Relaxed structures from a DFT study of H at the asymmetric 82° grain boundary (-1 3 -2)/(-1 0 1) in C54 TiSi2

They can include metastable forms and reference structures, such as a clean host or a free molecule. Learned potentials proposed many of the starting structures, and made any amorphous part.

A form of the boundary (H8Si120Ti60), relaxed in r2SCAN:
188
Lattice="8.2465 0 0.0005 0.0123 9.7648 0.0002 2.0875 1.6142 31.5557" pbc="T T T"
Si 2.743 6.406 0.54
Si 5.523 6.373 0.487
Ti 8.257 6.392 0.521
Si 0.685 8.847 0.54
Si 3.465 8.822 0.488
Ti 6.196 8.828 0.516
Si 3.461 2.08 1.53
Si 1.4 4.521 1.535
Si 0.681 2.107 1.588
Ti 6.192 2.093 1.566
Ti 4.129 4.537 1.573
Si 6.862 4.553 1.589
Si 7.593 0.199 2.549
Ti 2.074 0.223 2.595
Si 4.802 0.234 2.613
Si 1.422 7.534 2.559
Ti 4.151 7.545 2.584
Si 6.876 7.562 2.611
Ti 2.089 3.266 3.631
Si 7.592 3.251 3.604
Si 5.534 5.683 3.622
Ti 8.278 5.704 3.64
Si 4.818 3.268 3.673
Si 2.756 5.724 3.678
Si 0.692 1.387 4.648
Si 3.474 1.37 4.619
Ti 6.213 1.358 4.639
Si 5.536 8.672 4.63
Si 2.773 8.709 4.683
Ti 8.281 8.694 4.665
Si 3.476 4.426 5.699
Ti 6.192 4.445 5.726
Si 0.692 4.451 5.731
Si 1.427 6.844 5.749
Si 6.866 6.894 5.744
Ti 4.136 6.887 5.848
Si 7.605 2.526 6.589
Si 4.807 2.542 6.723
Si 1.459 9.799 6.652
Ti 4.216 9.845 6.703
Si 6.921 9.846 6.747
Ti 2.066 2.564 6.758
Si 7.575 5.549 7.682
Ti 2.138 5.64 7.921
Si 4.91 5.634 7.926
Si 5.565 7.998 7.897
Ti 8.341 7.969 7.874
Si 2.815 8.177 8.007
Si 2.751 1.027 8.565
Ti 8.275 1.27 8.649
Si 3.574 3.536 8.569
Ti 6.223 3.613 8.638
Si 5.678 1.11 8.654
Si 8.815 3.717 8.68
H 0.983 6.71 9.035
H 8.668 9.336 9.149
H 7.079 7.799 9.235
H 3.205 6.198 9.409
Ti 4.102 9.724 10.385
Ti 2.067 2.459 10.523
Ti 4.154 4.955 10.523
Ti 2.155 7.319 10.463
Si 4.871 2.45 10.614
Si 6.95 4.919 10.625
Si 7.776 7.264 10.609
Si 4.852 7.373 10.598
Si 1.333 9.759 10.601
Si 6.872 9.86 10.648
Si 7.486 2.492 10.706
Si 1.369 4.915 10.709
Si 3.405 1.272 12.607
Si 2.826 3.734 12.634
Si 3.423 6.181 12.641
Ti 6.208 6.255 12.612
Si 2.793 8.598 12.641
Si 5.479 8.684 12.637
Ti 8.235 8.663 12.631
Si 8.984 1.334 12.681
Ti 6.18 1.357 12.72
Si 5.475 3.796 12.69
Ti 8.269 3.791 12.708
Si 8.98 6.228 12.729
Si 1.36 2.596 14.749
Ti 4.137 2.598 14.719
Ti 2.09 5.038 14.722
Si 4.862 5.043 14.747
Ti 4.141 7.48 14.711
Si 6.925 7.505 14.737
Ti 2.094 9.927 14.711
Si 4.869 9.927 14.745
Si 7.543 9.947 14.748
Si 6.927 2.627 14.773
Si 7.534 5.062 14.764
Si 1.366 7.493 14.753
Si 2.805 1.432 16.807
Si 5.479 1.453 16.81
Ti 8.254 1.453 16.845
Si 3.423 3.874 16.819
Ti 6.207 3.9 16.844
Si 8.982 3.886 16.803
Si 2.814 6.318 16.792
Si 5.486 6.336 16.809
Ti 8.258 6.342 16.833
Si 3.421 8.753 16.783
Ti 6.211 8.781 16.836
Si 8.988 8.784 16.806
Si 1.369 5.152 18.827
Ti 2.079 7.589 18.847
Ti 4.168 10.022 18.835
Ti 2.113 2.717 18.924
Si 4.869 2.695 18.919
Si 7.555 2.781 18.915
Ti 4.14 5.124 18.944
Si 6.926 5.198 18.914
Si 4.873 7.583 18.865
Si 7.522 7.646 18.922
Si 1.364 10.045 18.875
Si 6.943 10.107 18.948
Si 8.98 6.464 20.847
Si 2.862 8.888 20.849
Si 3.476 1.52 20.908
Si 2.573 4.115 20.946
Si 3.398 6.461 20.93
Si 5.477 8.93 20.942
Si 9.015 1.621 20.954
Si 5.496 4.006 20.958
Ti 6.194 6.424 21.033
Ti 8.281 8.92 21.033
Ti 8.193 4.06 21.092
Ti 6.246 1.655 21.171
H 7.143 5.182 22.146
H 3.269 3.581 22.32
H 1.68 2.043 22.406
H 9.365 4.669 22.52
Si 1.533 7.662 22.875
Ti 4.125 7.766 22.917
Ti 2.073 10.11 22.906
Si 4.67 10.27 22.902
Si 6.774 7.844 22.987
Si 7.598 10.353 22.99
Si 7.534 3.202 23.549
Si 5.438 5.746 23.63
Ti 8.21 5.74 23.635
Ti 2.007 3.41 23.681
Si 4.783 3.382 23.659
Si 2.773 5.831 23.873
Si 3.427 1.533 24.808
Si 5.541 8.837 24.833
Ti 8.282 8.816 24.797
Ti 6.132 1.535 24.853
Si 8.889 1.581 24.903
Si 2.743 8.854 24.966
Ti 6.212 4.493 25.707
Si 3.482 4.486 25.812
Si 8.921 4.535 25.807
Ti 4.156 6.935 25.829
Si 9.656 6.929 25.824
Si 6.872 6.954 25.856
Ti 2.067 2.685 26.89
Si 4.812 2.707 26.926
Si 7.575 2.671 26.873
Ti 4.135 10.021 26.916
Si 6.875 10.009 26.937
Si 9.656 9.992 26.908
Ti 2.07 5.675 27.916
Si 4.814 5.697 27.934
Si 7.592 5.655 27.878
Si 5.53 8.112 27.883
Ti 8.259 8.113 27.925
Si 2.756 8.128 27.952
Si 3.472 3.818 28.945
Si 5.546 11.146 28.943
Ti 6.197 3.835 28.971
Si 8.926 3.846 28.996
Si 2.755 11.181 29.007
Ti 8.275 11.156 28.961
Si 3.486 6.826 29.966
Ti 6.219 6.843 29.982
Si 8.948 6.858 30.021
Ti 4.156 9.287 29.989
Si 6.887 9.299 30.026
Si 9.667 9.273 29.968
Si 9.663 2.533 31.016
Ti 4.152 2.552 31.039
Ti 2.091 4.987 31.035
Si 7.605 4.974 31.016
Si 6.883 2.558 31.067
Si 4.825 5.007 31.069

A form of the boundary (H8Si120Ti60), relaxed in r2SCAN:
188
Lattice="8.2465 0 0.0078 0.0123 9.7648 0.0032 2.035 1.736 31.5131" pbc="T T T"
Si 2.743 6.407 0.542
Si 5.523 6.374 0.487
Ti 8.257 6.393 0.52
Si 0.686 8.848 0.539
Si 3.466 8.822 0.49
Ti 6.195 8.828 0.518
Si 3.46 2.078 1.529
Si 1.4 4.52 1.534
Si 0.682 2.107 1.588
Ti 6.191 2.093 1.566
Ti 4.131 4.535 1.57
Si 6.862 4.553 1.586
Si 7.593 0.2 2.548
Ti 2.074 0.222 2.599
Si 4.802 0.236 2.617
Si 1.421 7.534 2.553
Ti 4.152 7.546 2.589
Si 6.878 7.564 2.612
Ti 2.087 3.268 3.634
Si 7.589 3.252 3.601
Si 5.536 5.679 3.615
Ti 8.278 5.703 3.637
Si 4.817 3.266 3.672
Si 2.753 5.725 3.672
Si 0.687 1.393 4.639
Si 3.475 1.365 4.622
Ti 6.214 1.357 4.641
Si 5.547 8.674 4.635
Si 2.774 8.706 4.689
Ti 8.284 8.702 4.662
Si 3.477 4.433 5.692
Si 0.672 4.451 5.733
Ti 6.193 4.452 5.728
Si 1.414 6.822 5.721
Si 6.884 6.894 5.735
Ti 4.158 6.881 5.831
Si 7.597 2.524 6.588
Si 4.806 2.542 6.707
Ti 2.059 2.585 6.739
Si 1.437 9.845 6.658
Ti 4.221 9.836 6.715
Si 6.914 9.839 6.763
Si 7.537 5.603 7.74
Si 2.731 8.08 7.753
Ti 2.117 5.622 7.933
Si 4.887 5.633 7.902
Ti 8.338 7.99 7.881
Si 5.635 7.97 7.969
Si 2.804 1.129 8.556
Si 3.587 3.561 8.556
Ti 6.213 3.634 8.622
Si 5.671 1.143 8.651
Ti 8.29 1.279 8.651
Si 8.788 3.731 8.654
H 0.979 6.721 9.015
H 8.818 9.35 9.145
H 3.241 6.32 9.344
H 2.854 8.683 9.391
Ti 4.084 9.805 10.424
Ti 2.067 2.527 10.518
Ti 4.137 5.025 10.497
Ti 2.14 7.395 10.455
Si 4.95 7.449 10.54
Si 7.623 7.448 10.473
Si 4.867 2.522 10.606
Si 6.926 4.964 10.597
Si 6.858 9.861 10.588
Si 7.477 2.536 10.686
Si 1.391 4.967 10.663
Si 1.285 9.875 10.671
Si 3.393 1.342 12.614
Si 2.822 3.805 12.622
Si 3.411 6.254 12.614
Ti 6.204 6.317 12.57
Si 8.946 6.314 12.631
Si 2.788 8.67 12.633
Si 5.458 8.74 12.628
Ti 8.223 8.734 12.624
Ti 6.171 1.405 12.691
Si 8.961 1.414 12.7
Si 5.469 3.857 12.67
Ti 8.266 3.865 12.676
Si 1.353 2.672 14.743
Ti 4.129 2.67 14.704
Si 6.913 2.691 14.744
Ti 2.077 5.108 14.697
Si 4.853 5.112 14.722
Si 7.528 5.124 14.735
Ti 4.126 7.543 14.693
Si 1.345 7.552 14.714
Si 6.916 7.561 14.709
Ti 2.077 9.991 14.698
Si 4.857 9.993 14.725
Si 7.524 10.009 14.73
Si 2.799 1.502 16.78
Si 5.467 1.518 16.785
Ti 8.246 1.52 16.812
Si 3.408 3.95 16.802
Ti 6.198 3.968 16.817
Si 8.979 3.959 16.797
Si 2.796 6.387 16.776
Si 5.471 6.4 16.789
Ti 8.247 6.403 16.813
Si 3.411 8.821 16.767
Ti 6.194 8.841 16.806
Si 8.971 8.84 16.767
Ti 2.058 7.646 18.835
Si 4.854 7.654 18.84
Si 1.363 10.097 18.811
Ti 4.153 10.106 18.82
Ti 2.1 2.777 18.886
Si 4.865 2.771 18.882
Si 7.535 2.841 18.877
Si 1.378 5.197 18.88
Ti 4.12 5.194 18.941
Si 6.912 5.257 18.896
Si 7.502 7.707 18.889
Si 6.931 10.169 18.897
Si 9.039 1.636 20.839
Si 8.933 6.544 20.848
Si 2.847 8.975 20.825
Si 3.466 1.65 20.923
Si 3.398 6.547 20.913
Si 5.457 8.989 20.905
Si 2.7 4.063 21.038
Si 5.374 4.062 20.97
Ti 6.187 6.486 21.013
Ti 8.256 8.984 20.992
Ti 6.24 1.707 21.086
Ti 8.183 4.116 21.056
H 7.47 2.829 22.119
H 7.083 5.191 22.166
H 1.506 2.161 22.366
H 9.345 4.79 22.496
Si 1.536 7.78 22.857
Ti 4.111 7.877 22.889
Ti 2.034 10.232 22.86
Si 4.653 10.368 22.859
Si 6.737 7.95 22.954
Si 7.52 10.382 22.955
Si 4.689 3.541 23.542
Ti 1.985 3.522 23.63
Si 5.437 5.878 23.609
Ti 8.206 5.889 23.577
Si 7.593 3.431 23.757
Si 2.787 5.908 23.771
Si 3.41 1.672 24.748
Ti 6.103 1.676 24.796
Ti 8.264 8.926 24.771
Si 5.518 8.969 24.803
Si 8.887 1.666 24.853
Si 2.727 8.987 24.922
Ti 6.166 4.63 25.679
Si 3.44 4.617 25.776
Si 8.909 4.69 25.789
Ti 4.131 7.059 25.782
Si 6.847 7.078 25.819
Si 9.652 7.06 25.778
Ti 2.04 2.809 26.848
Si 7.55 2.805 26.821
Si 4.776 2.837 26.876
Si 6.849 10.147 26.889
Si 9.637 10.118 26.871
Ti 4.109 10.154 26.87
Si 7.571 5.786 27.839
Si 5.506 8.245 27.839
Ti 2.046 5.808 27.874
Si 4.787 5.832 27.895
Ti 8.236 8.243 27.877
Si 2.735 8.259 27.91
Si 3.445 3.947 28.898
Ti 6.172 3.965 28.922
Si 5.522 11.276 28.894
Ti 8.249 11.289 28.912
Si 8.903 3.977 28.958
Si 2.731 11.311 28.962
Si 3.461 6.959 29.925
Ti 6.193 6.977 29.94
Ti 4.132 9.418 29.944
Si 9.642 9.404 29.923
Si 8.924 6.991 29.977
Si 6.864 9.433 29.981
Ti 4.129 2.683 30.992
Si 6.858 2.689 31.02
Si 9.638 2.663 30.972
Ti 2.066 5.118 30.99
Si 4.801 5.137 31.024
Si 7.58 5.104 30.969

A form of the boundary (H8Si120Ti60), relaxed in r2SCAN:
188
Lattice="8.2465 0 0.0073 0.0123 9.7648 0.0073 2.0384 1.7226 31.5146" pbc="T T T"
Si 2.743 6.407 0.542
Si 5.523 6.374 0.487
Ti 8.257 6.393 0.52
Si 0.686 8.848 0.539
Si 3.466 8.822 0.49
Ti 6.195 8.828 0.518
Si 3.46 2.078 1.529
Si 1.4 4.52 1.534
Si 0.682 2.107 1.588
Ti 6.191 2.093 1.566
Ti 4.131 4.535 1.57
Si 6.862 4.552 1.586
Si 7.593 0.2 2.548
Ti 2.074 0.222 2.598
Si 4.801 0.236 2.617
Si 1.421 7.534 2.553
Ti 4.151 7.546 2.589
Si 6.878 7.564 2.613
Ti 2.087 3.268 3.634
Si 7.589 3.252 3.6
Si 5.536 5.68 3.615
Ti 8.278 5.703 3.637
Si 4.817 3.266 3.672
Si 2.752 5.725 3.672
Si 0.687 1.393 4.639
Si 3.474 1.365 4.622
Ti 6.214 1.357 4.641
Si 5.547 8.674 4.635
Si 2.773 8.706 4.689
Ti 8.284 8.702 4.663
Si 3.476 4.433 5.692
Si 0.672 4.451 5.733
Ti 6.192 4.452 5.728
Si 1.414 6.821 5.721
Si 6.884 6.894 5.735
Ti 4.157 6.881 5.831
Si 7.596 2.525 6.588
Si 4.805 2.543 6.707
Ti 2.059 2.585 6.739
Si 1.437 9.846 6.658
Ti 4.221 9.836 6.715
Si 6.913 9.839 6.763
Si 7.536 5.603 7.74
Si 2.73 8.08 7.751
Ti 2.116 5.622 7.934
Si 4.885 5.633 7.902
Ti 8.338 7.99 7.881
Si 5.634 7.97 7.969
Si 2.803 1.129 8.556
Si 3.586 3.561 8.556
Ti 6.213 3.635 8.622
Si 5.671 1.144 8.651
Ti 8.29 1.278 8.651
Si 8.787 3.731 8.654
H 0.979 6.722 9.015
H 8.819 9.349 9.143
H 3.242 6.319 9.346
H 2.864 8.673 9.388
Ti 4.083 9.803 10.422
Ti 2.068 2.527 10.518
Ti 4.137 5.025 10.498
Ti 2.14 7.395 10.456
Si 4.951 7.448 10.543
Si 7.624 7.448 10.472
Si 4.867 2.521 10.606
Si 6.925 4.965 10.597
Si 6.858 9.861 10.588
Si 7.477 2.536 10.686
Si 1.39 4.967 10.664
Si 1.286 9.875 10.672
Si 3.394 1.342 12.614
Si 2.822 3.804 12.622
Si 3.412 6.254 12.615
Ti 6.204 6.316 12.571
Si 8.946 6.314 12.632
Si 2.788 8.67 12.634
Si 5.459 8.74 12.628
Ti 8.224 8.734 12.625
Ti 6.172 1.405 12.691
Si 8.961 1.414 12.7
Si 5.47 3.857 12.671
Ti 8.266 3.865 12.676
Si 1.353 2.671 14.744
Ti 4.13 2.67 14.705
Si 6.913 2.69 14.744
Ti 2.077 5.108 14.698
Si 4.854 5.111 14.722
Si 7.529 5.124 14.736
Ti 4.127 7.543 14.694
Si 1.346 7.552 14.714
Si 6.917 7.561 14.709
Ti 2.078 9.991 14.699
Si 4.858 9.993 14.726
Si 7.525 10.009 14.731
Si 2.8 1.502 16.781
Si 5.467 1.518 16.786
Ti 8.247 1.52 16.813
Si 3.408 3.949 16.802
Ti 6.198 3.968 16.818
Si 8.979 3.958 16.797
Si 2.797 6.387 16.776
Si 5.472 6.4 16.789
Ti 8.248 6.403 16.814
Si 3.412 8.82 16.767
Ti 6.195 8.841 16.807
Si 8.972 8.84 16.768
Ti 2.06 7.646 18.835
Si 4.855 7.654 18.841
Si 1.364 10.097 18.811
Ti 4.153 10.106 18.82
Ti 2.101 2.777 18.887
Si 4.866 2.771 18.883
Si 7.537 2.841 18.878
Si 1.379 5.197 18.88
Ti 4.121 5.194 18.94
Si 6.913 5.257 18.896
Si 7.503 7.707 18.889
Si 6.931 10.169 18.898
Si 9.039 1.636 20.84
Si 8.935 6.544 20.848
Si 2.848 8.974 20.826
Si 3.468 1.65 20.923
Si 3.4 6.546 20.914
Si 5.458 8.989 20.906
Si 2.701 4.063 21.039
Si 5.374 4.062 20.968
Ti 6.188 6.486 21.013
Ti 8.258 8.984 20.993
Ti 6.242 1.707 21.089
Ti 8.185 4.116 21.056
H 7.462 2.838 22.123
H 7.083 5.192 22.166
H 1.506 2.161 22.368
H 9.346 4.788 22.496
Si 1.538 7.78 22.858
Ti 4.113 7.876 22.89
Ti 2.036 10.232 22.86
Si 4.654 10.367 22.86
Si 6.739 7.95 22.955
Si 7.523 10.381 22.955
Si 4.691 3.541 23.542
Ti 1.987 3.521 23.631
Si 5.44 5.878 23.61
Ti 8.209 5.889 23.578
Si 7.596 3.431 23.761
Si 2.789 5.907 23.771
Si 3.412 1.671 24.749
Ti 6.105 1.675 24.796
Ti 8.266 8.926 24.772
Si 5.52 8.968 24.804
Si 8.888 1.665 24.854
Si 2.729 8.986 24.923
Ti 6.168 4.63 25.68
Si 3.442 4.617 25.776
Si 8.911 4.689 25.791
Ti 4.133 7.059 25.783
Si 6.849 7.078 25.819
Si 9.654 7.059 25.778
Ti 2.041 2.809 26.849
Si 7.552 2.804 26.822
Si 4.778 2.837 26.876
Si 6.851 10.146 26.89
Si 9.639 10.118 26.872
Ti 4.111 10.154 26.871
Si 7.573 5.786 27.84
Si 5.508 8.245 27.84
Ti 2.048 5.808 27.875
Si 4.789 5.831 27.896
Ti 8.238 8.243 27.878
Si 2.736 8.258 27.911
Si 3.447 3.947 28.899
Ti 6.174 3.964 28.923
Si 5.524 11.275 28.895
Ti 8.251 11.288 28.913
Si 8.905 3.977 28.958
Si 2.732 11.31 28.963
Si 3.463 6.958 29.926
Ti 6.195 6.976 29.941
Ti 4.134 9.417 29.945
Si 9.644 9.404 29.924
Si 8.925 6.991 29.978
Si 6.865 9.433 29.982
Ti 4.131 2.683 30.993
Si 6.859 2.689 31.021
Si 9.639 2.663 30.972
Ti 2.068 5.118 30.991
Si 4.802 5.137 31.024
Si 7.582 5.104 30.97

A form of the boundary (H8Si120Ti60), relaxed in r2SCAN:
188
Lattice="8.2465 0 0.0047 0.0123 9.7648 0.0044 2.095 1.5887 31.5349" pbc="T T T"
Si 2.743 6.406 0.541
Si 5.522 6.373 0.487
Ti 8.257 6.392 0.521
Si 0.686 8.847 0.541
Si 3.465 8.822 0.489
Ti 6.196 8.827 0.518
Si 3.461 2.079 1.527
Si 1.399 4.522 1.535
Si 0.682 2.105 1.586
Ti 6.193 2.094 1.564
Ti 4.129 4.537 1.574
Si 6.861 4.553 1.588
Si 7.594 0.199 2.546
Ti 2.075 0.221 2.593
Si 4.802 0.235 2.611
Si 1.42 7.532 2.56
Ti 4.15 7.545 2.587
Si 6.874 7.563 2.614
Ti 2.092 3.263 3.626
Si 7.594 3.25 3.598
Si 5.532 5.681 3.624
Ti 8.275 5.706 3.644
Si 4.819 3.266 3.67
Si 2.755 5.723 3.679
Si 0.695 1.386 4.643
Si 3.475 1.366 4.615
Ti 6.217 1.358 4.637
Si 5.532 8.673 4.633
Si 2.766 8.707 4.686
Ti 8.279 8.697 4.664
Si 0.717 4.429 5.701
Si 3.484 4.422 5.693
Ti 6.2 4.444 5.728
Si 1.415 6.843 5.758
Si 6.862 6.906 5.758
Ti 4.131 6.888 5.857
Si 7.613 2.516 6.589
Si 4.812 2.538 6.713
Si 1.452 9.789 6.656
Ti 4.209 9.845 6.701
Si 6.918 9.838 6.749
Ti 2.073 2.555 6.756
Si 7.64 5.499 7.618
Ti 2.152 5.621 7.922
Si 4.89 5.614 7.911
Ti 8.306 7.944 7.91
Si 5.556 8.013 7.92
Si 2.805 8.177 8.003
Si 2.746 1.022 8.565
Si 5.672 1.116 8.647
Ti 8.28 1.253 8.646
Si 3.59 3.524 8.564
Ti 6.23 3.605 8.634
Si 8.814 3.706 8.697
H 7.391 6.658 8.862
H 1.088 6.726 9.007
H 8.627 9.32 9.188
H 3.219 6.199 9.405
Ti 4.095 9.726 10.384
Ti 2.082 2.477 10.517
Ti 4.17 4.959 10.512
Ti 2.166 7.329 10.463
Si 4.942 7.384 10.527
Si 4.881 2.448 10.613
Si 7.669 7.36 10.56
Si 1.362 9.783 10.617
Si 6.857 9.779 10.575
Si 7.495 2.454 10.706
Si 1.389 4.918 10.704
Si 6.964 4.853 10.661
Si 3.42 1.272 12.603
Si 2.84 3.734 12.632
Si 3.438 6.185 12.627
Ti 6.22 6.247 12.592
Si 2.805 8.6 12.633
Si 5.479 8.673 12.623
Ti 8.254 8.672 12.638
Ti 6.197 1.331 12.699
Si 8.993 1.336 12.677
Si 5.489 3.781 12.686
Ti 8.286 3.785 12.702
Si 8.969 6.24 12.679
Si 1.372 2.593 14.743
Ti 4.149 2.595 14.713
Ti 2.1 5.034 14.71
Si 4.875 5.039 14.735
Si 1.375 7.485 14.736
Ti 4.155 7.476 14.701
Si 6.943 7.496 14.721
Ti 2.106 9.92 14.702
Si 4.884 9.923 14.731
Si 7.554 9.939 14.741
Si 6.933 2.616 14.757
Si 7.547 5.052 14.753
Si 2.817 1.428 16.792
Si 5.488 1.445 16.802
Ti 8.266 1.447 16.831
Si 3.429 3.872 16.812
Ti 6.217 3.891 16.832
Si 8.997 3.883 16.796
Si 2.825 6.316 16.78
Si 5.497 6.329 16.798
Ti 8.272 6.334 16.823
Si 3.439 8.752 16.776
Ti 6.222 8.773 16.82
Si 9 8.775 16.79
Ti 2.086 7.583 18.831
Si 4.883 7.587 18.847
Ti 4.175 10.036 18.834
Ti 2.118 2.696 18.895
Si 4.893 2.695 18.91
Si 7.567 2.768 18.9
Si 1.403 5.127 18.854
Ti 4.152 5.121 18.941
Si 6.934 5.183 18.906
Si 7.532 7.634 18.901
Si 1.378 10.032 18.856
Si 6.952 10.096 18.93
Si 8.983 6.45 20.829
Si 2.877 8.914 20.827
Si 9.01 1.585 20.916
Si 3.407 6.514 20.872
Si 5.491 8.92 20.92
Si 3.515 1.589 20.958
Si 2.703 4.008 20.973
Si 5.43 3.984 21.006
Ti 6.202 6.409 21.021
Ti 8.29 8.891 21.016
Ti 6.277 1.642 21.149
Ti 8.206 4.039 21.07
H 7.153 5.169 22.127
H 1.745 2.048 22.345
H 9.284 4.641 22.526
H 2.981 4.71 22.671
Si 1.557 7.662 22.836
Ti 4.142 7.763 22.898
Ti 2.092 10.115 22.887
Si 4.7 10.252 22.886
Si 6.782 7.844 22.969
Si 7.625 10.346 22.968
Si 7.567 3.191 23.53
Ti 2.066 3.424 23.623
Si 4.816 3.355 23.613
Ti 8.22 5.747 23.611
Si 5.482 5.754 23.622
Si 2.732 5.869 23.914
Si 3.453 1.53 24.784
Ti 6.163 1.523 24.832
Si 5.56 8.83 24.82
Ti 8.299 8.813 24.777
Si 8.92 1.578 24.877
Si 2.759 8.852 24.944
Ti 6.24 4.48 25.676
Si 3.51 4.461 25.775
Si 8.957 4.525 25.775
Ti 4.172 6.924 25.805
Si 6.888 6.946 25.84
Si 9.655 6.939 25.832
Si 7.606 2.661 26.847
Ti 2.093 2.671 26.869
Si 4.84 2.695 26.9
Ti 4.155 10.01 26.896
Si 6.897 10.002 26.918
Si 9.677 9.982 26.889
Si 7.617 5.644 27.854
Ti 2.097 5.662 27.889
Si 4.839 5.686 27.909
Si 2.778 8.118 27.935
Si 5.553 8.102 27.863
Ti 8.279 8.105 27.907
Si 3.498 3.805 28.919
Ti 6.222 3.823 28.946
Si 5.569 11.133 28.922
Ti 8.297 11.147 28.94
Si 8.952 3.835 28.973
Si 2.777 11.169 28.987
Si 3.51 6.815 29.945
Si 9.69 9.263 29.947
Ti 6.243 6.831 29.959
Si 8.973 6.846 29.998
Ti 4.179 9.274 29.968
Si 6.911 9.289 30.006
Ti 4.176 2.54 31.015
Si 6.906 2.546 31.044
Si 9.686 2.521 30.992
Ti 2.115 4.976 31.012
Si 4.85 4.995 31.046
Si 7.629 4.961 30.992
